Relaxed structures: Fm-3m Pt(100) on Fm-3m LaSe(100)

5 cells of Pt(100) on 2 of LaSe(100), with [031] along [001]; the film is strained by −2.2% and −2.2% in the plane and +3.4% along its normal. The learned potential PET-MAD placed the film on the substrate, for up to three pairs of terminations. DFT then relaxed up to 6 Å on each side of the interface, with the rest of the substrate held and the rest of the film rigid, and the same atoms of each slab alone.

The interface (La8Pt30Se8), relaxed in r2SCAN+rVV10:
46
Lattice="4.3016 4.3016 0 -4.3016 4.3016 0 0 0 35.84" pbc="T T F"
Se -0.001 0.008 6.789
Se -0.001 4.31 6.789
La -2.153 2.159 7.083
La 2.149 2.159 7.083
La -0.001 0.003 9.94
La -0.001 4.304 9.94
Se -2.152 2.154 9.984
Se 2.15 2.154 9.984
La -2.154 2.154 13.037
La 2.153 2.154 12.992
Se 0 0.006 13.087
Se -0.001 4.302 13.087
Se -2.137 6.461 15.86
Se 2.135 6.447 16.033
La 0.017 0.019 16.728
La -0.016 4.28 16.731
Pt -2.185 2.273 18.766
Pt 0.409 1.447 19.115
Pt 1.284 3.987 19.149
Pt -1.35 4.872 19.124
Pt -0.475 7.418 19.159
Pt -0.495 3.14 21.106
Pt -3.042 3.975 21.107
Pt 2.981 4.892 21.115
Pt 0.422 5.72 21.114
Pt 2.11 2.276 21.173
Pt 0.39 1.424 23.144
Pt -2.185 2.282 23.133
Pt 1.257 4.008 23.142
Pt -1.329 4.857 23.143
Pt -0.459 7.441 23.141
Pt 2.117 2.283 25.154
Pt -0.464 3.143 25.154
Pt -3.045 4.003 25.154
Pt 2.977 4.864 25.154
Pt 0.396 5.724 25.154
Pt 0.396 1.422 27.18
Pt -2.186 2.282 27.18
Pt 1.256 4.003 27.18
Pt -1.325 4.863 27.18
Pt -0.465 7.444 27.18
Pt 2.116 2.283 29.157
Pt -0.465 3.144 29.157
Pt -3.045 4.004 29.157
Pt 2.977 4.864 29.157
Pt 0.396 5.725 29.157

The strained slab of Fm-3m Pt(100) alone (Pt30), relaxed in r2SCAN+rVV10:
30
Lattice="4.3016 4.3016 0 -4.3016 4.3016 0 0 0 23.04" pbc="T T F"
Pt 0.401 1.421 6.521
Pt -2.18 2.281 6.521
Pt 1.261 4.002 6.521
Pt -1.32 4.862 6.521
Pt -0.46 7.443 6.521
Pt 2.121 2.28 8.492
Pt -0.46 3.141 8.492
Pt -3.041 4.001 8.492
Pt 2.982 4.861 8.492
Pt 0.401 5.722 8.492
Pt 0.401 1.419 10.505
Pt -2.18 2.279 10.505
Pt 1.261 3.999 10.505
Pt -1.32 4.86 10.505
Pt -0.46 7.441 10.505
Pt 2.122 2.277 12.528
Pt -0.459 3.138 12.528
Pt -3.04 3.998 12.528
Pt 2.982 4.859 12.528
Pt 0.401 5.719 12.528
Pt 0.4 1.417 14.555
Pt -2.181 2.277 14.555
Pt 1.261 3.998 14.555
Pt -1.32 4.858 14.555
Pt -0.46 7.439 14.555
Pt 2.121 2.278 16.532
Pt -0.46 3.139 16.532
Pt -3.041 3.999 16.532
Pt 2.982 4.859 16.532
Pt 0.401 5.72 16.532
